Relaxed point defects in Li12Al13O26 (R-3)

Each is one defect in a periodic cell, named by the atoms that it adds and removes. Nearby atoms may have rearranged, and its site needn't be the most stable one. Unless it was free, the lattice is the bulk crystal's, which may come from another functional.

One O vacancy (Al26Li24O51), relaxed in r2SCAN:
101
Lattice="5.0534 8.7528 0 5.0534 -8.7528 0 0 29.176 -9.4204" pbc="T T T"
O 7.409 24.007 -8.08
O 4.717 24.701 -8.13
O 9.281 26.1 -8.148
O 6.591 26.7 -8.087
O 3.849 27.33 -8.067
O 5.791 29.323 -8.144
O 3.091 30.065 -8.083
O 6.223 19.25 -8.026
O 3.428 20.006 -8.033
O 5.426 22.041 -8.023
O 2.642 22.718 -7.973
O 5.125 32.113 -7.965
O 1.905 25.252 -7.947
Al 5.292 16.277 -7.184
Al 1.094 22.039 -7.192
Al 3.265 24.272 -7.197
Al 4.631 18.908 -7.094
Al 1.923 19.497 -7.06
Al 6.582 20.862 -7.088
Al 3.878 21.548 -7.058
Al 5.871 23.559 -7.056
Al 7.736 25.597 -7.077
Al 5.059 26.266 -7.069
Al 4.222 28.908 -7.076
Al 7.36 18.158 -7.021
Al 8.56 22.889 -7.013
O 4.671 12.969 -6.108
O 3.881 15.756 -6.104
O 8.525 16.997 -6.051
O 3.094 18.407 -6.058
O 0.368 19.062 -6.063
O 6.203 25.131 -6.062
O 5.803 17.664 -6.039
O 7.757 19.731 -6.034
O 5.033 20.43 -6.039
O 2.269 21.149 -6.046
O 7.007 22.441 -6.029
O 4.215 23.148 -6.046
Li 4.656 7.175 -4.692
Li 6.613 9.2 -4.687
Li 3.918 9.929 -4.672
Li 5.805 12.008 -4.696
Li 3.175 12.638 -4.687
Li 2.415 15.242 -4.672
Li 4.319 17.168 -4.71
Li 6.215 19.346 -4.678
Li 3.508 19.912 -4.68
Li 5.5 21.991 -4.673
Li 7.862 13.776 -4.595
Li 7.008 16.762 -4.578
O 3.905 4.032 -3.368
O 5.835 6.053 -3.375
O 3.097 6.731 -3.413
O 7.787 8.066 -3.395
O 5.056 8.76 -3.381
O 2.337 9.445 -3.374
O 9.728 10.11 -3.366
O 7.012 10.776 -3.384
O 4.286 11.466 -3.384
O 1.554 12.121 -3.355
O 6.262 13.442 -3.359
O 5.472 16.203 -3.359
O 3.463 14.132 -3.335
Al 4.28 5.613 -2.364
Al 1.552 6.282 -2.408
Al 8.959 6.953 -2.401
Al 8.171 9.642 -2.376
Al 2.73 11.015 -2.354
Al 4.674 13.035 -2.395
Al 5.84 0.232 -2.341
Al 5.061 2.918 -2.34
Al 2.332 3.578 -2.347
Al 6.997 4.947 -2.333
Al 6.217 7.643 -2.346
Al 3.525 8.317 -2.333
Al 5.451 10.313 -2.34
O 5.064 -2.911 -1.36
O 4.651 7.155 -1.391
O 6.65 9.21 -1.385
O 3.87 9.91 -1.373
O 7.022 -0.896 -1.343
O 4.28 -0.228 -1.347
O 6.221 1.798 -1.321
O 3.509 2.47 -1.331
O 0.782 3.134 -1.338
O 8.168 3.821 -1.317
O 5.44 4.487 -1.322
O 2.727 5.163 -1.349
O 7.378 6.523 -1.322
Li 4.387 -6.167 -0.076
Li 3.55 -3.312 -0.088
Li 7.517 0.591 -0.064
Li 4.597 1.268 -0.072
Li 3.806 4.062 -0.073
Li 5.751 6.266 -0.061
Li 6.231 -4.036 -0.04
Li 8.197 -1.951 -0.043
Li 5.453 -1.358 -0.044
Li 2.605 -0.663 -0.027
Li 1.889 1.933 -0.009
Li 6.611 3.37 -0.022
